Relaxed structures: P42/mnm SnO2(101) on R-3c Ba3W2O9(11-20)

3 cells of SnO2(101) on 1 of Ba3W2O9(11-20), with [1-1-1] along [1-10-1]; the film is strained by +1.7% and −2.9% in the plane and +0.6% along its normal. The learned potential PET-MAD placed the film on the substrate, for up to three pairs of terminations. DFT then relaxed up to 6 Å on each side of the interface, with the rest of the substrate held and the rest of the film rigid, and the same atoms of each slab alone.

The strained slab of P42/mnm SnO2(101) alone (84 O and 42 Sn atoms), relaxed in r2SCAN+rVV10:
126
Lattice="7.4355 0 0 1.1505 10.8538 0 0 0 32" pbc="T T F"
O 6.248 0.94 7.134
O 3.613 2.309 7.135
O 1.675 4.558 7.135
O 6.475 5.927 7.136
O 4.537 8.176 7.135
O 1.902 9.545 7.136
Sn 0.517 0.469 8.023
Sn 4.465 0.76 8.024
Sn 3.379 4.086 8.023
Sn 7.328 4.378 8.024
Sn 6.241 7.704 8.023
Sn 2.754 7.995 8.024
O 2.543 0.248 8.744
O 0.573 2.456 8.744
O 5.406 3.866 8.744
O 3.435 6.074 8.744
O 0.833 7.484 8.744
O 6.296 9.692 8.744
O 5.08 1.212 9.898
O 3.08 3.384 9.897
O 7.942 4.83 9.899
O 5.942 7.002 9.897
O 3.369 8.448 9.898
O 1.369 10.62 9.897
Sn 1.219 3.049 10.653
Sn 4.978 3.101 10.653
Sn 4.081 6.667 10.654
Sn 7.839 6.719 10.653
Sn 3.266 10.337 10.653
Sn 6.943 10.285 10.653
O 1.96 1.324 11.488
O 6.827 2.776 11.488
O 4.822 4.942 11.488
O 2.253 6.394 11.488
O 7.684 8.56 11.488
O 5.115 10.012 11.488
O 6.489 0.103 12.496
O 4.48 2.27 12.493
O 1.915 3.721 12.496
O 7.342 5.888 12.493
O 4.777 7.339 12.496
O 2.768 9.506 12.493
Sn 2.638 1.969 13.326
Sn 6.356 1.97 13.326
Sn 1.783 5.587 13.326
Sn 5.5 5.587 13.326
Sn 4.645 9.205 13.326
Sn 8.362 9.205 13.326
O 3.363 0.216 14.156
O 0.797 1.665 14.159
O 6.225 3.834 14.156
O 3.659 5.283 14.159
O 1.651 7.452 14.156
O 6.521 8.901 14.159
O 5.91 1.139 15.167
O 3.345 2.59 15.169
O 1.336 4.757 15.167
O 6.207 6.208 15.169
O 4.198 8.375 15.167
O 1.633 9.826 15.169
Sn 0.351 0.838 16
Sn 4.068 0.838 16
Sn 3.213 4.456 16
Sn 6.93 4.456 16
Sn 2.357 8.074 16
Sn 6.075 8.074 16
O 2.227 0.534 16.832
O 7.654 2.703 16.83
O 5.089 4.152 16.832
O 3.081 6.321 16.83
O 7.951 7.77 16.832
O 5.943 9.939 16.83
O 7.34 0.008 17.84
O 4.775 1.459 17.843
O 2.766 3.626 17.84
O 7.637 5.077 17.843
O 5.628 7.244 17.84
O 3.063 8.695 17.843
Sn 0.925 3.325 18.674
Sn 4.643 3.325 18.674
Sn 3.787 6.943 18.674
Sn 7.505 6.943 18.674
Sn 2.931 10.561 18.674
Sn 6.649 10.561 18.674
O 1.649 1.572 19.504
O 6.519 3.021 19.506
O 4.511 5.19 19.504
O 1.946 6.639 19.506
O 7.373 8.808 19.504
O 4.808 10.257 19.506
O 6.181 0.349 20.51
O 4.176 2.515 20.509
O 1.607 3.967 20.51
O 7.038 6.133 20.509
O 4.469 7.585 20.51
O 2.464 9.751 20.509
Sn 2.345 2.244 21.349
Sn 6.023 2.191 21.35
Sn 1.449 5.809 21.35
Sn 5.207 5.862 21.349
Sn 4.311 9.427 21.35
Sn 8.069 9.48 21.349
O 3.056 0.464 22.098
O 0.483 1.91 22.1
O 5.918 4.082 22.098
O 3.345 5.528 22.1
O 1.344 7.7 22.098
O 6.207 9.146 22.1
O 5.598 1.422 23.257
O 2.999 2.835 23.256
O 1.025 5.04 23.257
O 5.861 6.453 23.256
O 3.887 8.658 23.257
O 1.288 10.071 23.256
Sn 3.679 0.906 23.98
Sn 0.195 1.201 23.98
Sn 6.541 4.524 23.98
Sn 3.057 4.819 23.98
Sn 1.968 8.142 23.98
Sn 5.919 8.437 23.98
O 1.898 0.73 24.875
O 7.393 2.976 24.877
O 4.76 4.348 24.875
O 2.819 6.594 24.877
O 7.622 7.966 24.875
O 5.681 10.212 24.877
